Relaxed structures: Pm-3m PrCd(100) on Fm-3m Au(100)

5 cells of PrCd(100) on 9 of Au(100), with [02-1] along [011]; the film is strained by +1.3% and +1.3% in the plane and −2.6% along its normal. The learned potential PET-MAD placed the film on the substrate, for up to three pairs of terminations. DFT then relaxed up to 6 Å on each side of the interface, with the rest of the substrate held and the rest of the film rigid, and the same atoms of each slab alone.

The interface (54 Au, 15 Cd and 15 Pr atoms), relaxed in r2SCAN+rVV10:
84
Lattice="8.722 0 0 0 8.722 0 0 0 35.84" pbc="T T F"
Au 1.456 1.448 6.715
Au 4.364 1.448 6.715
Au 7.271 1.448 6.715
Au 1.456 4.355 6.715
Au 4.364 4.355 6.715
Au 7.271 4.355 6.715
Au 1.456 7.262 6.715
Au 4.364 7.262 6.715
Au 7.271 7.262 6.715
Au 0.001 2.9 8.752
Au 2.908 2.9 8.752
Au 5.816 2.9 8.752
Au 0.001 5.807 8.752
Au 2.908 5.807 8.752
Au 5.816 5.807 8.752
Au 0.001 8.715 8.752
Au 2.908 8.715 8.752
Au 5.816 8.715 8.752
Au 1.46 1.457 10.82
Au 4.368 1.457 10.82
Au 7.275 1.457 10.82
Au 1.46 4.364 10.82
Au 4.368 4.364 10.82
Au 7.275 4.364 10.82
Au 1.46 7.271 10.82
Au 4.368 7.271 10.82
Au 7.275 7.271 10.82
Au 5.829 0.028 12.836
Au 5.821 5.791 12.847
Au 0.002 0 12.896
Au 2.917 0.027 12.857
Au 2.873 2.927 12.868
Au 5.786 2.903 12.867
Au 8.714 2.911 12.857
Au 0.045 5.804 12.861
Au 2.919 5.84 12.872
Au 4.335 4.365 14.832
Au 7.284 7.162 14.84
Au 1.405 1.533 14.889
Au 7.096 1.459 14.926
Au 7.349 4.289 14.925
Au 1.539 7.299 14.917
Au 4.498 7.402 14.891
Au 4.232 1.421 15.011
Au 1.404 4.46 15.023
Au 8.656 8.707 16.61
Au 5.949 5.728 16.846
Au 3.143 5.987 16.818
Au 5.557 2.974 16.906
Au 2.688 2.974 17.057
Au 8.63 3.012 17.22
Au 2.931 0.048 17.351
Au 6.616 0.962 18.331
Au 7.894 6.856 18.444
Pr 1.562 5.151 19.044
Pr 4.919 7.336 19.14
Pr 0.716 0.733 19.314
Pr 6.923 4.08 19.449
Pr 3.969 2.147 19.552
Cd 6.555 1.04 21.233
Cd 8.05 6.803 21.255
Cd 4.291 4.941 21.387
Cd 2.77 8.094 21.514
Cd 1.081 3.06 21.554
Pr 7.086 3.908 23.112
Pr 3.749 2.091 23.16
Pr 5.46 7.395 23.225
Pr 0.199 0.436 23.32
Pr 1.814 5.655 23.257
Cd 6.275 1.285 25.074
Cd 1.042 3.03 25.074
Cd 4.531 4.774 25.074
Cd 8.02 6.518 25.074
Cd 2.786 8.263 25.074
Pr 0.168 0.402 27.039
Pr 3.657 2.147 27.039
Pr 7.146 3.891 27.039
Pr 1.913 5.636 27.039
Pr 5.401 7.38 27.039
Cd 6.276 1.275 28.862
Cd 1.043 3.019 28.862
Cd 4.532 4.764 28.862
Cd 8.021 6.508 28.862
Cd 2.788 8.253 28.862

The strained slab of Pm-3m PrCd(100) alone (15 Cd and 15 Pr atoms), relaxed in r2SCAN+rVV10:
30
Lattice="8.722 0 0 0 8.722 0 0 0 23.04" pbc="T T F"
Pr 0.123 0.42 7.046
Pr 3.606 2.168 7.046
Pr 7.102 3.909 7.036
Pr 1.871 5.654 7.044
Pr 5.358 7.406 7.044
Cd 4.494 4.784 8.749
Cd 7.973 6.52 8.747
Cd 6.229 1.303 8.751
Cd 0.988 3.041 8.756
Cd 2.74 8.27 8.75
Pr 0.122 0.418 10.64
Pr 3.609 2.168 10.641
Pr 7.1 3.912 10.649
Pr 1.871 5.656 10.642
Pr 5.358 7.403 10.642
Cd 6.228 1.296 12.496
Cd 0.995 3.041 12.496
Cd 4.483 4.785 12.496
Cd 7.972 6.53 12.496
Cd 2.739 8.274 12.496
Pr 0.121 0.414 14.461
Pr 3.61 2.158 14.461
Pr 7.098 3.902 14.461
Pr 1.865 5.647 14.461
Pr 5.354 7.391 14.461
Cd 6.229 1.286 16.284
Cd 0.996 3.031 16.284
Cd 4.485 4.775 16.284
Cd 7.973 6.519 16.284
Cd 2.74 8.264 16.284

The interface (54 Au, 15 Cd and 15 Pr atoms), relaxed in r2SCAN+rVV10:
84
Lattice="8.722 0 0 0 8.722 0 0 0 34.56" pbc="T T F"
Au 1.456 1.448 6.609
Au 4.364 1.448 6.609
Au 7.271 1.448 6.609
Au 1.456 4.355 6.609
Au 4.364 4.355 6.609
Au 7.271 4.355 6.609
Au 1.456 7.262 6.609
Au 4.364 7.262 6.609
Au 7.271 7.262 6.609
Au 0.001 2.9 8.646
Au 2.908 2.9 8.646
Au 5.816 2.9 8.646
Au 0.001 5.807 8.646
Au 2.908 5.807 8.646
Au 5.816 5.807 8.646
Au 0.001 8.715 8.646
Au 2.908 8.715 8.646
Au 5.816 8.715 8.646
Au 1.46 1.457 10.713
Au 4.368 1.457 10.713
Au 7.275 1.457 10.713
Au 1.46 4.364 10.713
Au 4.368 4.364 10.713
Au 7.275 4.364 10.713
Au 1.46 7.271 10.713
Au 4.368 7.271 10.713
Au 7.275 7.271 10.713
Au 2.928 0.034 12.731
Au 0.037 2.896 12.731
Au 5.786 2.927 12.741
Au 2.901 5.782 12.741
Au 8.701 5.813 12.739
Au 0.004 8.71 12.738
Au 5.832 0.009 12.752
Au 2.921 2.912 12.806
Au 5.811 5.842 12.755
Au 7.282 1.446 14.681
Au 7.259 4.381 14.692
Au 1.422 7.266 14.675
Au 4.357 7.293 14.696
Au 1.379 4.328 14.842
Au 1.519 1.375 14.85
Au 4.437 1.5 14.894
Au 4.352 4.435 14.891
Au 7.253 7.288 15.045
Au 2.892 2.946 16.812
Au 8.601 2.406 16.882
Au 2.375 5.99 16.897
Au 6.06 3.512 17.01
Au 8.329 5.43 17.047
Au 3.459 8.548 16.985
Au 6.222 0.497 17.07
Au 5.368 6.256 17.067
Au 0.44 8.351 17.052
Cd 7.262 7.303 18.718
Cd 1.974 1.069 18.821
Cd 4.761 2.041 18.804
Cd 0.996 3.872 18.82
Cd 3.821 4.846 18.824
Pr 7.801 1.35 19.906
Pr 1.293 6.756 19.922
Pr 6.681 4.591 20.018
Pr 4.544 7.9 19.999
Pr 2.892 2.962 21.053
Cd 7.29 7.353 22.07
Cd 1.917 0.196 22.212
Cd 5.661 1.988 22.219
Cd 0.142 3.903 22.237
Cd 3.844 5.718 22.228
Pr 8.13 1.215 24.073
Pr 2.897 2.959 24.073
Pr 6.386 4.704 24.073
Pr 1.153 6.448 24.073
Pr 4.642 8.193 24.073
Cd 2.027 0.34 26.082
Cd 5.516 2.085 26.082
Cd 0.283 3.829 26.082
Cd 3.772 5.573 26.082
Cd 7.261 7.318 26.082
Pr 8.132 1.208 27.828
Pr 2.899 2.953 27.828
Pr 6.387 4.697 27.828
Pr 1.154 6.441 27.828
Pr 4.643 8.186 27.828

The strained slab of Pm-3m PrCd(100) alone (15 Cd and 15 Pr atoms), relaxed in r2SCAN+rVV10:
30
Lattice="8.722 0 0 0 8.722 0 0 0 23.04" pbc="T T F"
Cd 2.019 0.333 6.859
Cd 5.507 2.077 6.859
Cd 0.274 3.822 6.859
Cd 3.763 5.566 6.859
Cd 7.252 7.311 6.859
Pr 8.123 1.205 8.669
Pr 2.89 2.949 8.669
Pr 6.379 4.694 8.669
Pr 1.146 6.438 8.669
Pr 4.635 8.182 8.669
Cd 2.018 0.335 10.637
Cd 5.507 2.08 10.637
Cd 0.273 3.824 10.637
Cd 3.762 5.568 10.637
Cd 7.251 7.313 10.637
Pr 8.122 1.207 12.501
Pr 2.889 2.952 12.501
Pr 6.377 4.696 12.501
Pr 1.144 6.441 12.501
Pr 4.633 8.185 12.501
Cd 2.019 0.332 14.511
Cd 5.508 2.077 14.511
Cd 0.274 3.821 14.511
Cd 3.763 5.566 14.511
Cd 7.252 7.31 14.511
Pr 8.123 1.2 16.256
Pr 2.89 2.945 16.256
Pr 6.379 4.689 16.256
Pr 1.146 6.434 16.256
Pr 4.634 8.178 16.256
